Relaxed structures: Pnma Ru4Si3(001) on R-3m GaGeTe(0001)

4 cells of Ru4Si3(001) on 6 of GaGeTe(0001), with [010] along [1-210]; the film is strained by +1.8% and +1.2% in the plane and −1.4% along its normal. The learned potential PET-MAD placed the film on the substrate, for up to three pairs of terminations. DFT then relaxed up to 6 Å on each side of the interface, with the rest of the substrate held and the rest of the film rigid, and the same atoms of each slab alone.

The interface (24 Ga, 24 Ge, 64 Ru, 48 Si and 24 Te atoms), relaxed in r2SCAN+rVV10:
184
Lattice="4.0539 0 0 0 21.0645 0 0 0 51.2" pbc="T T F"
Te 0.008 0.002 6.64
Te 2.035 3.513 6.64
Te 0.008 7.024 6.64
Te 2.035 10.535 6.64
Te 0.008 14.045 6.64
Te 2.035 17.556 6.64
Ga 2.033 1.173 7.897
Ga 0.006 4.684 7.897
Ga 2.033 8.194 7.897
Ga 0.006 11.705 7.897
Ga 2.033 15.216 7.897
Ga 0.006 18.727 7.897
Ge 2.028 1.17 10.32
Ge 0.001 4.681 10.32
Ge 2.028 8.192 10.32
Ge 0.001 11.702 10.32
Ge 2.028 15.213 10.32
Ge 0.001 18.724 10.32
Ge 0 2.341 11.132
Ge 2.027 5.851 11.132
Ge 0 9.362 11.132
Ge 2.027 12.873 11.132
Ge 0 16.384 11.132
Ge 2.027 19.894 11.132
Ga 0 2.341 13.556
Ga 2.027 5.851 13.556
Ga 0 9.362 13.556
Ga 2.027 12.873 13.556
Ga 0 16.384 13.556
Ga 2.027 19.894 13.556
Te 0 0 14.816
Te 2.027 3.511 14.816
Te 0 7.021 14.816
Te 2.027 10.532 14.816
Te 0 14.043 14.816
Te 2.027 17.554 14.816
Te 0 2.341 18.382
Te 2.027 5.851 18.382
Te 0 9.362 18.382
Te 2.027 12.873 18.382
Te 0 16.384 18.382
Te 2.027 19.894 18.382
Ga 0 0 19.642
Ga 2.027 3.511 19.642
Ga 0 7.021 19.642
Ga 2.027 10.532 19.642
Ga 0 14.043 19.642
Ga 2.027 17.554 19.642
Ge 0 0 22.067
Ge 2.027 3.511 22.067
Ge 0 7.021 22.067
Ge 2.027 10.532 22.067
Ge 0 14.043 22.067
Ge 2.027 17.554 22.067
Ge 4.053 4.688 22.793
Ge 2.025 15.22 22.81
Ge 2.013 1.167 22.935
Ge 2.017 8.201 22.852
Ge 0.015 11.697 22.927
Ge 0.014 18.729 22.869
Ga 3.984 4.732 25.178
Ga 2.062 15.199 25.209
Ga 1.961 8.195 25.282
Ga 0.078 18.736 25.316
Ga 2.008 1.218 25.435
Ga 0.009 11.728 25.421
Te 1.971 5.845 26.465
Te 0.012 16.35 26.488
Te 3.96 9.304 26.642
Te 3.975 2.541 26.659
Te 2.105 13.014 26.691
Te 2.15 19.863 26.678
Ru 3.057 13.609 29.124
Ru 3.315 3.239 29.171
Si 3.256 6.137 29.173
Ru 3.287 8.734 29.198
Si 3.143 16.861 29.161
Ru 3.069 19.373 29.176
Si 3.235 0.782 29.263
Si 3.171 11.209 29.259
Ru 1.222 6.891 30.088
Ru 1.118 17.509 30.079
Ru 1.214 1.45 30.181
Ru 1.129 11.905 30.195
Si 1.101 14.313 30.444
Si 1.231 3.847 30.463
Si 1.205 9.242 30.5
Si 1.114 19.837 30.505
Ru 3.168 15.622 31.152
Ru 3.219 5.097 31.262
Ru 3.178 10.347 31.428
Ru 3.205 20.921 31.422
Ru 3.202 2.486 31.829
Ru 3.197 7.739 31.811
Ru 3.191 12.995 31.809
Ru 3.197 18.286 31.792
Si 1.162 17.04 32.432
Si 1.176 6.519 32.465
Si 1.173 1.276 32.578
Si 1.164 11.799 32.584
Ru 1.186 4.141 32.929
Ru 1.149 14.67 32.9
Ru 1.163 9.382 32.988
Ru 1.169 19.927 32.985
Ru 3.184 16.475 33.947
Ru 3.195 0.688 34.011
Si 3.209 3.354 34.03
Ru 3.204 5.942 33.974
Si 3.19 8.573 34.038
Ru 3.194 11.221 34.009
Si 3.18 13.898 34.009
Si 3.196 19.107 34.028
Ru 1.167 2.388 35.226
Si 1.168 5.107 35.192
Ru 1.167 7.654 35.226
Si 1.168 10.374 35.192
Ru 1.167 12.92 35.226
Si 1.168 15.64 35.192
Ru 1.167 18.186 35.226
Si 1.168 20.906 35.192
Si 3.193 1.482 36.309
Ru 3.194 4.202 36.276
Si 3.193 6.748 36.309
Ru 3.194 9.468 36.276
Si 3.193 12.015 36.309
Ru 3.194 14.734 36.276
Si 3.193 17.281 36.309
Ru 3.194 20 36.276
Ru 1.166 0.633 37.54
Si 1.166 3.241 37.506
Ru 1.166 5.899 37.54
Si 1.166 8.508 37.506
Ru 1.166 11.165 37.54
Si 1.166 13.774 37.506
Ru 1.166 16.432 37.54
Si 1.166 19.04 37.506
Ru 3.193 2.437 38.539
Ru 3.193 7.703 38.539
Ru 3.193 12.969 38.539
Ru 3.193 18.235 38.539
Si 3.192 -0.001 38.913
Si 3.192 5.265 38.913
Si 3.192 10.531 38.913
Si 3.192 15.797 38.913
Ru 1.167 4.111 39.721
Ru 1.167 9.377 39.721
Ru 1.167 14.644 39.721
Ru 1.167 19.91 39.721
Ru 1.164 1.48 40.198
Ru 1.164 6.746 40.198
Ru 1.164 12.013 40.198
Ru 1.164 17.279 40.198
Si 3.191 2.574 41.108
Si 3.191 7.84 41.108
Si 3.191 13.106 41.108
Si 3.191 18.372 41.108
Ru 3.193 5.07 41.364
Ru 3.193 10.336 41.364
Ru 3.193 15.602 41.364
Ru 3.193 20.868 41.364
Ru 1.163 3.302 42.3
Ru 1.163 8.568 42.3
Ru 1.163 13.834 42.3
Ru 1.163 19.1 42.3
Si 1.165 0.593 42.408
Si 1.165 5.859 42.408
Si 1.165 11.125 42.408
Si 1.165 16.391 42.408
Ru 3.193 1.629 43.547
Ru 3.193 6.895 43.547
Ru 3.193 12.161 43.547
Ru 3.193 17.427 43.547
Si 3.191 4.1 43.663
Si 3.191 9.366 43.663
Si 3.191 14.632 43.663
Si 3.191 19.898 43.663
Si 1.166 2.473 44.607
Ru 1.164 4.987 44.589
Si 1.166 7.739 44.607
Ru 1.164 10.253 44.589
Si 1.166 13.005 44.607
Ru 1.164 15.519 44.589
Si 1.166 18.271 44.607
Ru 1.164 20.785 44.589

The strained slab of Pnma Ru4Si3(001) alone (64 Ru and 48 Si atoms), relaxed in r2SCAN+rVV10:
112
Lattice="4.0539 0 0 0 21.0645 0 0 0 28.8" pbc="T T F"
Si 3.195 0.717 6.646
Si 3.195 5.983 6.646
Si 3.195 11.249 6.646
Si 3.195 16.515 6.646
Ru 3.195 3.381 6.753
Ru 3.195 8.647 6.753
Ru 3.195 13.913 6.753
Ru 3.195 19.179 6.753
Ru 1.168 1.471 7.551
Ru 1.168 6.737 7.551
Ru 1.168 12.004 7.551
Ru 1.168 17.27 7.551
Si 1.168 3.862 7.993
Si 1.168 9.128 7.993
Si 1.168 14.394 7.993
Si 1.168 19.66 7.993
Ru 3.195 5.099 8.85
Ru 3.195 10.365 8.85
Ru 3.195 15.631 8.85
Ru 3.195 20.898 8.85
Ru 3.195 2.467 9.296
Ru 3.195 7.733 9.296
Ru 3.195 12.999 9.296
Ru 3.195 18.265 9.296
Si 1.168 1.236 9.969
Si 1.168 6.502 9.969
Si 1.168 11.768 9.969
Si 1.168 17.034 9.969
Ru 1.168 4.118 10.454
Ru 1.168 9.384 10.454
Ru 1.168 14.65 10.454
Ru 1.168 19.916 10.454
Ru 3.195 0.681 11.495
Si 3.195 3.318 11.528
Ru 3.195 5.947 11.495
Si 3.195 8.584 11.528
Ru 3.195 11.213 11.495
Si 3.195 13.85 11.528
Ru 3.195 16.48 11.495
Si 3.195 19.117 11.528
Ru 1.168 2.39 12.731
Si 1.168 5.11 12.697
Ru 1.168 7.657 12.731
Si 1.168 10.376 12.697
Ru 1.168 12.923 12.731
Si 1.168 15.642 12.697
Ru 1.168 18.189 12.731
Si 1.168 20.909 12.697
Si 3.194 1.485 13.814
Ru 3.195 4.205 13.781
Si 3.194 6.751 13.814
Ru 3.195 9.471 13.781
Si 3.194 12.017 13.814
Ru 3.195 14.737 13.781
Si 3.194 17.284 13.814
Ru 3.195 20.003 13.781
Ru 1.166 0.636 15.045
Si 1.167 3.244 15.011
Ru 1.166 5.902 15.045
Si 1.167 8.51 15.011
Ru 1.166 11.168 15.045
Si 1.167 13.776 15.011
Ru 1.166 16.434 15.045
Si 1.167 19.043 15.011
Ru 3.194 2.44 16.044
Ru 3.194 7.706 16.044
Ru 3.194 12.972 16.044
Ru 3.194 18.238 16.044
Si 3.193 0.001 16.418
Si 3.193 5.267 16.418
Si 3.193 10.534 16.418
Si 3.193 15.8 16.418
Ru 1.168 4.114 17.226
Ru 1.168 9.38 17.226
Ru 1.168 14.646 17.226
Ru 1.168 19.912 17.226
Ru 1.165 1.483 17.703
Ru 1.165 6.749 17.703
Ru 1.165 12.015 17.703
Ru 1.165 17.281 17.703
Si 3.192 2.576 18.613
Si 3.192 7.842 18.613
Si 3.192 13.109 18.613
Si 3.192 18.375 18.613
Ru 3.194 5.073 18.869
Ru 3.194 10.339 18.869
Ru 3.194 15.605 18.869
Ru 3.194 20.871 18.869
Ru 1.164 3.305 19.805
Ru 1.164 8.571 19.805
Ru 1.164 13.837 19.805
Ru 1.164 19.103 19.805
Si 1.166 0.595 19.913
Si 1.166 5.862 19.913
Si 1.166 11.128 19.913
Si 1.166 16.394 19.913
Ru 3.193 1.631 21.052
Ru 3.193 6.897 21.052
Ru 3.193 12.163 21.052
Ru 3.193 17.429 21.052
Si 3.192 4.103 21.169
Si 3.192 9.369 21.169
Si 3.192 14.635 21.169
Si 3.192 19.901 21.169
Si 1.167 2.475 22.112
Ru 1.165 4.989 22.094
Si 1.167 7.742 22.112
Ru 1.165 10.256 22.094
Si 1.167 13.008 22.112
Ru 1.165 15.522 22.094
Si 1.167 18.274 22.112
Ru 1.165 20.788 22.094

The interface (24 Ga, 24 Ge, 64 Ru, 48 Si and 24 Te atoms), relaxed in r2SCAN+rVV10:
184
Lattice="4.0539 0 0 0 21.0645 0 0 0 51.2" pbc="T T F"
Te 0.008 0.002 6.7
Te 2.035 3.513 6.7
Te 0.008 7.024 6.7
Te 2.035 10.535 6.7
Te 0.008 14.045 6.7
Te 2.035 17.556 6.7
Ga 2.033 1.173 7.956
Ga 0.006 4.684 7.956
Ga 2.033 8.194 7.956
Ga 0.006 11.705 7.956
Ga 2.033 15.216 7.956
Ga 0.006 18.727 7.956
Ge 2.028 1.17 10.379
Ge 0.001 4.681 10.379
Ge 2.028 8.192 10.379
Ge 0.001 11.702 10.379
Ge 2.028 15.213 10.379
Ge 0.001 18.724 10.379
Ge 0 2.341 11.192
Ge 2.027 5.851 11.192
Ge 0 9.362 11.192
Ge 2.027 12.873 11.192
Ge 0 16.384 11.192
Ge 2.027 19.894 11.192
Ga 0 2.341 13.616
Ga 2.027 5.851 13.616
Ga 0 9.362 13.616
Ga 2.027 12.873 13.616
Ga 0 16.384 13.616
Ga 2.027 19.894 13.616
Te 0 0 14.876
Te 2.027 3.511 14.876
Te 0 7.021 14.876
Te 2.027 10.532 14.876
Te 0 14.043 14.876
Te 2.027 17.554 14.876
Te 0 2.341 18.442
Te 2.027 5.851 18.442
Te 0 9.362 18.442
Te 2.027 12.873 18.442
Te 0 16.384 18.442
Te 2.027 19.894 18.442
Ga 0 0 19.702
Ga 2.027 3.511 19.702
Ga 0 7.021 19.702
Ga 2.027 10.532 19.702
Ga 0 14.043 19.702
Ga 2.027 17.554 19.702
Ge 0 0 22.126
Ge 2.027 3.511 22.126
Ge 0 7.021 22.126
Ge 2.027 10.532 22.126
Ge 0 14.043 22.126
Ge 2.027 17.554 22.126
Ge 2.036 1.181 22.905
Ge 2.023 8.194 22.868
Ge 4.044 11.714 22.905
Ge 0.003 18.726 22.866
Ge 4.033 4.678 22.996
Ge 2.046 15.21 22.996
Ga 2.11 1.191 25.33
Ga 1.925 8.21 25.263
Ga 3.963 11.731 25.331
Ga 0.096 18.75 25.26
Ga 3.983 4.712 25.499
Ga 2.088 15.246 25.499
Te 3.967 9.376 26.504
Te 2.108 19.905 26.51
Te 0.107 2.276 26.713
Te 1.909 12.812 26.719
Te 0.141 16.549 26.745
Te 1.871 6.014 26.752
Ru 0.9 1.605 29.263
Ru 1.094 6.725 29.277
Si 1.032 9.322 29.317
Ru 1.059 12.143 29.261
Ru 0.865 17.259 29.277
Si 0.924 19.86 29.32
Si 1.031 4.097 29.432
Si 0.923 14.633 29.431
Si 3.093 7.598 30.249
Si 2.919 18.131 30.247
Si 2.964 2.312 30.367
Ru 3.059 10.2 30.401
Si 3.047 12.847 30.371
Ru 2.952 20.732 30.405
Ru 3.058 4.886 30.459
Ru 2.951 15.419 30.459
Si 0.956 0.691 31.53
Si 1 11.224 31.527
Ru 0.995 3.179 31.638
Si 1.021 5.979 31.554
Ru 1.016 8.449 31.557
Ru 0.961 13.713 31.638
Si 0.935 16.511 31.554
Ru 0.94 18.98 31.558
Ru 3.007 1.45 32.72
Si 3.013 4.153 32.72
Ru 3.033 6.751 32.708
Si 3.028 9.399 32.674
Ru 3.002 11.981 32.718
Si 2.997 14.687 32.721
Ru 2.976 17.283 32.709
Si 2.983 19.931 32.675
Ru 0.989 4.992 33.775
Ru 0.985 10.216 33.754
Ru 0.968 15.524 33.776
Ru 0.972 20.748 33.755
Si 0.977 2.129 34.074
Si 0.987 7.44 34.065
Si 0.977 12.661 34.074
Si 0.967 17.972 34.065
Ru 3.003 3.259 34.902
Ru 3.003 8.525 34.902
Ru 3.003 13.791 34.902
Ru 3.003 19.057 34.902
Ru 3.007 0.625 35.398
Ru 3.007 5.891 35.398
Ru 3.007 11.157 35.398
Ru 3.007 16.424 35.398
Si 0.981 4.736 36.202
Si 0.981 10.002 36.202
Si 0.981 15.268 36.202
Si 0.981 20.534 36.202
Ru 0.977 2.299 36.581
Ru 0.977 7.565 36.581
Ru 0.977 12.831 36.581
Ru 0.977 18.097 36.581
Si 3.004 1.499 37.616
Ru 3.006 4.107 37.578
Si 3.004 6.765 37.616
Ru 3.006 9.373 37.578
Si 3.004 12.031 37.616
Ru 3.006 14.639 37.578
Si 3.004 17.297 37.616
Ru 3.006 19.906 37.578
Ru 0.977 0.539 38.844
Si 0.978 3.259 38.81
Ru 0.977 5.806 38.844
Si 0.978 8.525 38.81
Ru 0.977 11.072 38.844
Si 0.978 13.791 38.81
Ru 0.977 16.338 38.844
Si 0.978 19.058 38.81
Ru 3.004 2.354 39.895
Si 3.003 4.9 39.927
Ru 3.004 7.62 39.895
Si 3.003 10.166 39.927
Ru 3.004 12.886 39.895
Si 3.003 15.432 39.927
Ru 3.004 18.152 39.895
Si 3.003 20.699 39.927
Si 0.976 1.38 41.118
Si 0.976 6.646 41.118
Si 0.976 11.913 41.118
Si 0.976 17.179 41.118
Ru 0.976 4.025 41.205
Ru 0.976 9.291 41.205
Ru 0.976 14.557 41.205
Ru 0.976 19.823 41.205
Ru 3.002 0.57 42.124
Ru 3.002 5.836 42.124
Ru 3.002 11.102 42.124
Ru 3.002 16.368 42.124
Si 3.002 3.191 42.309
Si 3.002 8.457 42.309
Si 3.002 13.723 42.309
Si 3.002 18.989 42.309
Ru 0.975 2.126 43.393
Ru 0.975 7.393 43.393
Ru 0.975 12.659 43.393
Ru 0.975 17.925 43.393
Ru 0.979 4.846 43.822
Ru 0.979 10.113 43.822
Ru 0.979 15.379 43.822
Ru 0.979 20.645 43.822
Si 2.999 1.225 44.497
Ru 3.006 3.754 44.548
Si 2.999 6.491 44.497
Ru 3.006 9.02 44.548
Si 2.999 11.757 44.497
Ru 3.006 14.286 44.548
Si 2.999 17.023 44.497
Ru 3.006 19.552 44.548

The strained slab of Pnma Ru4Si3(001) alone (64 Ru and 48 Si atoms), relaxed in r2SCAN+rVV10:
112
Lattice="4.0539 0 0 0 21.0645 0 0 0 28.8" pbc="T T F"
Ru 0.975 1.493 6.823
Si 0.975 4.081 6.795
Ru 0.975 6.759 6.823
Si 0.975 9.347 6.795
Ru 0.975 12.025 6.823
Si 0.975 14.613 6.796
Ru 0.975 17.291 6.823
Si 0.975 19.879 6.795
Si 3.002 2.327 7.787
Ru 3.002 4.922 7.817
Si 3.002 7.593 7.786
Ru 3.002 10.188 7.817
Si 3.002 12.859 7.787
Ru 3.002 15.454 7.817
Si 3.002 18.125 7.786
Ru 3.002 20.72 7.817
Si 0.975 0.706 9.014
Si 0.975 5.972 9.014
Si 0.975 11.238 9.014
Si 0.975 16.504 9.014
Ru 0.975 3.246 9.07
Ru 0.975 8.513 9.07
Ru 0.975 13.779 9.07
Ru 0.975 19.045 9.07
Ru 3.002 1.475 10.145
Si 3.002 4.182 10.129
Ru 3.002 6.741 10.145
Si 3.002 9.448 10.129
Ru 3.002 12.007 10.145
Si 3.002 14.714 10.129
Ru 3.002 17.273 10.145
Si 3.002 19.98 10.129
Ru 0.975 5.019 11.237
Ru 0.975 10.284 11.237
Ru 0.975 15.551 11.237
Ru 0.975 20.817 11.237
Si 0.974 2.191 11.506
Si 0.974 7.457 11.506
Si 0.974 12.723 11.507
Si 0.974 17.99 11.506
Ru 3 3.279 12.35
Ru 3 8.545 12.35
Ru 3 13.811 12.35
Ru 3 19.077 12.35
Ru 3.004 0.646 12.845
Ru 3.004 5.912 12.845
Ru 3.004 11.178 12.845
Ru 3.004 16.444 12.845
Si 0.977 4.756 13.649
Si 0.977 10.023 13.649
Si 0.977 15.289 13.649
Si 0.977 20.555 13.649
Ru 0.974 2.319 14.028
Ru 0.974 7.585 14.028
Ru 0.974 12.851 14.028
Ru 0.974 18.117 14.028
Ru 3.002 4.128 15.026
Ru 3.002 9.394 15.026
Ru 3.002 14.66 15.026
Ru 3.002 19.926 15.026
Si 3.001 1.519 15.064
Si 3.001 6.785 15.064
Si 3.001 12.051 15.064
Si 3.001 17.317 15.064
Ru 0.974 0.56 16.291
Si 0.974 3.28 16.258
Ru 0.974 5.826 16.291
Si 0.974 8.546 16.258
Ru 0.974 11.092 16.291
Si 0.974 13.812 16.258
Ru 0.974 16.358 16.291
Si 0.974 19.078 16.258
Ru 3.001 2.374 17.342
Ru 3.001 7.64 17.342
Ru 3.001 12.906 17.342
Ru 3.001 18.172 17.342
Si 3 4.921 17.374
Si 3 10.187 17.374
Si 3 15.453 17.374
Si 3 20.719 17.374
Si 0.973 1.401 18.566
Si 0.973 6.667 18.566
Si 0.973 11.933 18.566
Si 0.973 17.199 18.566
Ru 0.972 4.045 18.652
Ru 0.972 9.311 18.652
Ru 0.972 14.577 18.652
Ru 0.972 19.843 18.652
Ru 2.999 0.59 19.572
Ru 2.999 5.856 19.572
Ru 2.999 11.122 19.572
Ru 2.999 16.388 19.572
Si 2.999 3.212 19.756
Si 2.999 8.478 19.756
Si 2.999 13.744 19.756
Si 2.999 19.01 19.756
Ru 0.972 2.147 20.841
Ru 0.972 7.413 20.841
Ru 0.972 12.679 20.841
Ru 0.972 17.945 20.841
Ru 0.976 4.867 21.27
Ru 0.976 10.133 21.27
Ru 0.976 15.399 21.27
Ru 0.976 20.665 21.27
Si 2.996 1.246 21.945
Si 2.996 6.512 21.945
Si 2.996 11.778 21.945
Si 2.996 17.044 21.945
Ru 3.003 3.774 21.996
Ru 3.003 9.04 21.996
Ru 3.003 14.306 21.996
Ru 3.003 19.573 21.996

The interface (24 Ga, 24 Ge, 64 Ru, 48 Si and 24 Te atoms), relaxed in r2SCAN+rVV10:
184
Lattice="4.0539 0 0 0 21.0645 0 0 0 51.2" pbc="T T F"
Te 0.008 0.002 6.574
Te 2.035 3.513 6.574
Te 0.008 7.024 6.574
Te 2.035 10.535 6.574
Te 0.008 14.045 6.574
Te 2.035 17.556 6.574
Ga 2.033 1.173 7.831
Ga 0.006 4.684 7.831
Ga 2.033 8.194 7.831
Ga 0.006 11.705 7.831
Ga 2.033 15.216 7.831
Ga 0.006 18.727 7.831
Ge 2.028 1.17 10.254
Ge 0.001 4.681 10.254
Ge 2.028 8.192 10.254
Ge 0.001 11.702 10.254
Ge 2.028 15.213 10.254
Ge 0.001 18.724 10.254
Ge 0 2.341 11.066
Ge 2.027 5.851 11.066
Ge 0 9.362 11.066
Ge 2.027 12.873 11.066
Ge 0 16.384 11.066
Ge 2.027 19.894 11.066
Ga 0 2.341 13.49
Ga 2.027 5.851 13.49
Ga 0 9.362 13.49
Ga 2.027 12.873 13.49
Ga 0 16.384 13.49
Ga 2.027 19.894 13.49
Te 0 0 14.75
Te 2.027 3.511 14.75
Te 0 7.021 14.75
Te 2.027 10.532 14.75
Te 0 14.043 14.75
Te 2.027 17.554 14.75
Te 0 2.341 18.316
Te 2.027 5.851 18.316
Te 0 9.362 18.316
Te 2.027 12.873 18.316
Te 0 16.384 18.316
Te 2.027 19.894 18.316
Ga 0 0 19.576
Ga 2.027 3.511 19.576
Ga 0 7.021 19.576
Ga 2.027 10.532 19.576
Ga 0 14.043 19.576
Ga 2.027 17.554 19.576
Ge 0 0 22
Ge 2.027 3.511 22
Ge 0 7.021 22
Ge 2.027 10.532 22
Ge 0 14.043 22
Ge 2.027 17.554 22
Ge 4.05 4.682 22.746
Ge 2.031 15.215 22.745
Ge 2.016 8.204 22.775
Ge 0.01 18.736 22.774
Ge 2.007 1.167 22.87
Ge 0.019 11.699 22.87
Ga 3.948 4.71 25.142
Ga 2.126 15.25 25.14
Ga 1.921 8.228 25.197
Ga 0.097 18.753 25.196
Ga 1.961 1.209 25.375
Ga 0.055 11.743 25.376
Te 1.933 5.878 26.375
Te 0.088 16.409 26.38
Te 3.904 2.51 26.628
Te 3.919 9.308 26.581
Te 2.162 13.045 26.622
Te 2.15 19.837 26.576
Ru 3.102 8.624 29.11
Ru 2.91 19.15 29.113
Ru 3.128 3.188 29.152
Si 3.064 5.815 29.206
Ru 2.884 13.723 29.153
Si 2.945 16.353 29.209
Si 3.057 0.603 29.323
Si 2.951 11.138 29.322
Si 1.071 4.088 30.114
Si 0.886 14.619 30.114
Si 1.035 9.312 30.206
Si 0.922 19.842 30.203
Ru 1.034 6.641 30.287
Ru 0.922 17.173 30.293
Ru 1.029 1.316 30.387
Ru 0.927 11.85 30.389
Si 3.039 2.441 31.445
Ru 3.041 4.923 31.45
Si 3.024 7.665 31.401
Si 2.97 12.974 31.446
Si 2.985 18.197 31.404
Ru 2.992 10.157 31.508
Ru 2.969 15.455 31.451
Ru 3.018 20.69 31.508
Ru 1.001 3.206 32.491
Ru 0.979 8.414 32.496
Ru 0.955 13.738 32.493
Ru 0.976 18.949 32.498
Si 0.984 0.363 32.749
Si 1.005 5.673 32.699
Si 0.949 16.205 32.699
Si 0.971 10.893 32.75
Ru 3.017 1.471 33.624
Ru 3.018 6.726 33.619
Ru 2.99 12.003 33.623
Ru 2.99 17.259 33.62
Ru 3.006 4.094 34.118
Ru 3.006 9.36 34.118
Ru 3.006 14.626 34.118
Ru 3.006 19.892 34.118
Si 0.979 2.938 34.921
Si 0.979 8.205 34.921
Si 0.979 13.471 34.921
Si 0.979 18.737 34.921
Ru 0.976 0.501 35.301
Ru 0.976 5.767 35.301
Ru 0.976 11.033 35.301
Ru 0.976 16.299 35.301
Ru 3.005 2.31 36.298
Si 3.003 4.967 36.336
Ru 3.005 7.576 36.298
Si 3.003 10.233 36.336
Ru 3.005 12.842 36.298
Si 3.003 15.499 36.336
Ru 3.005 18.108 36.298
Si 3.003 20.766 36.336
Si 0.976 1.462 37.53
Si 0.976 6.728 37.53
Si 0.976 11.994 37.53
Si 0.976 17.26 37.53
Ru 0.976 4.008 37.564
Ru 0.976 9.274 37.564
Ru 0.976 14.54 37.564
Ru 0.976 19.806 37.564
Ru 3.003 0.556 38.614
Si 3.002 3.103 38.647
Ru 3.003 5.822 38.614
Si 3.002 8.369 38.647
Ru 3.003 11.088 38.614
Si 3.002 13.635 38.647
Ru 3.003 16.355 38.614
Si 3.002 18.901 38.647
Si 0.974 4.862 39.844
Si 0.974 10.128 39.844
Si 0.974 15.394 39.844
Si 0.974 20.66 39.844
Ru 0.974 2.253 39.878
Ru 0.974 7.52 39.878
Ru 0.974 12.786 39.878
Ru 0.974 18.052 39.878
Ru 3.002 4.074 40.884
Ru 3.002 9.34 40.884
Ru 3.002 14.606 40.884
Ru 3.002 19.872 40.884
Si 3.003 1.669 41.349
Si 3.003 6.935 41.349
Si 3.003 12.201 41.349
Si 3.003 17.467 41.349
Ru 0.976 0.45 42.055
Ru 0.976 5.716 42.055
Ru 0.976 10.982 42.055
Ru 0.976 16.248 42.055
Ru 0.975 3.079 42.475
Ru 0.975 8.345 42.475
Ru 0.975 13.611 42.475
Ru 0.975 18.877 42.475
Si 3.003 4.321 43.351
Si 3.003 9.587 43.351
Si 3.003 14.853 43.351
Si 3.003 20.119 43.351
Ru 3.002 1.46 43.784
Ru 3.002 6.726 43.784
Ru 3.002 11.992 43.784
Ru 3.002 17.258 43.784
Ru 0.974 4.765 44.596
Ru 0.974 10.031 44.596
Ru 0.974 15.298 44.596
Ru 0.974 20.564 44.596
Si 0.974 2.224 44.674
Si 0.974 7.49 44.674
Si 0.974 12.756 44.674
Si 0.974 18.022 44.674

The strained slab of Pnma Ru4Si3(001) alone (64 Ru and 48 Si atoms), relaxed in r2SCAN+rVV10:
112
Lattice="4.0539 0 0 0 21.0645 0 0 0 28.8" pbc="T T F"
Si 3.002 0.581 6.666
Ru 3.002 3.23 6.677
Si 3.002 5.847 6.666
Ru 3.002 8.497 6.677
Si 3.002 11.114 6.666
Ru 3.002 13.763 6.677
Si 3.002 16.38 6.666
Ru 3.002 19.029 6.677
Si 0.975 4.112 7.624
Si 0.975 9.378 7.624
Si 0.975 14.644 7.624
Si 0.975 19.91 7.625
Ru 0.975 1.389 7.671
Ru 0.975 6.655 7.671
Ru 0.975 11.921 7.671
Ru 0.975 17.187 7.671
Si 3.002 2.423 8.89
Ru 3.002 4.972 8.928
Si 3.002 7.689 8.89
Ru 3.002 10.239 8.928
Si 3.002 12.955 8.89
Ru 3.002 15.505 8.928
Si 3.002 18.221 8.89
Ru 3.002 20.771 8.928
Ru 0.975 3.177 9.912
Ru 0.975 8.443 9.912
Ru 0.975 13.709 9.912
Ru 0.975 18.975 9.912
Si 0.975 0.415 10.159
Si 0.975 5.681 10.159
Si 0.975 10.947 10.159
Si 0.975 16.213 10.159
Ru 3.001 1.503 11.085
Ru 3.001 6.769 11.085
Ru 3.001 12.035 11.085
Ru 3.001 17.301 11.085
Ru 3.004 4.133 11.565
Ru 3.004 9.4 11.565
Ru 3.004 14.666 11.565
Ru 3.004 19.932 11.565
Si 0.977 2.978 12.368
Si 0.977 8.244 12.368
Si 0.977 13.51 12.368
Si 0.977 18.776 12.368
Ru 0.974 0.541 12.748
Ru 0.974 5.807 12.748
Ru 0.974 11.073 12.748
Ru 0.974 16.339 12.748
Ru 3.002 2.349 13.745
Ru 3.002 7.615 13.745
Ru 3.002 12.882 13.745
Ru 3.002 18.148 13.745
Si 3 5.007 13.783
Si 3 10.273 13.783
Si 3 15.539 13.783
Si 3 20.805 13.783
Si 0.974 1.501 14.977
Ru 0.974 4.048 15.011
Si 0.974 6.767 14.977
Ru 0.974 9.314 15.011
Si 0.974 12.033 14.977
Ru 0.974 14.58 15.011
Si 0.974 17.3 14.977
Ru 0.974 19.846 15.011
Ru 3 0.596 16.061
Si 3 3.142 16.094
Ru 3 5.862 16.061
Si 3 8.408 16.094
Ru 3 11.128 16.061
Si 3 13.675 16.094
Ru 3 16.394 16.061
Si 3 18.941 16.094
Ru 0.972 2.293 17.325
Si 0.972 4.901 17.291
Ru 0.972 7.559 17.325
Si 0.972 10.167 17.291
Ru 0.972 12.825 17.325
Si 0.972 15.434 17.291
Ru 0.972 18.091 17.325
Si 0.972 20.7 17.291
Ru 2.999 4.113 18.331
Ru 2.999 9.38 18.331
Ru 2.999 14.646 18.331
Ru 2.999 19.912 18.331
Si 3.001 1.708 18.796
Si 3.001 6.975 18.796
Si 3.001 12.241 18.796
Si 3.001 17.507 18.796
Ru 0.974 0.489 19.502
Ru 0.974 5.756 19.502
Ru 0.974 11.022 19.502
Ru 0.974 16.288 19.502
Ru 0.972 3.118 19.922
Ru 0.972 8.384 19.922
Ru 0.972 13.65 19.922
Ru 0.972 18.917 19.922
Si 3.001 4.36 20.798
Si 3.001 9.626 20.798
Si 3.001 14.893 20.798
Si 3.001 20.159 20.798
Ru 3 1.499 21.231
Ru 3 6.765 21.231
Ru 3 12.031 21.231
Ru 3 17.298 21.231
Ru 0.972 4.805 22.043
Ru 0.972 10.071 22.043
Ru 0.972 15.337 22.043
Ru 0.972 20.603 22.043
Si 0.972 2.263 22.121
Si 0.972 7.529 22.121
Si 0.972 12.795 22.121
Si 0.972 18.062 22.121
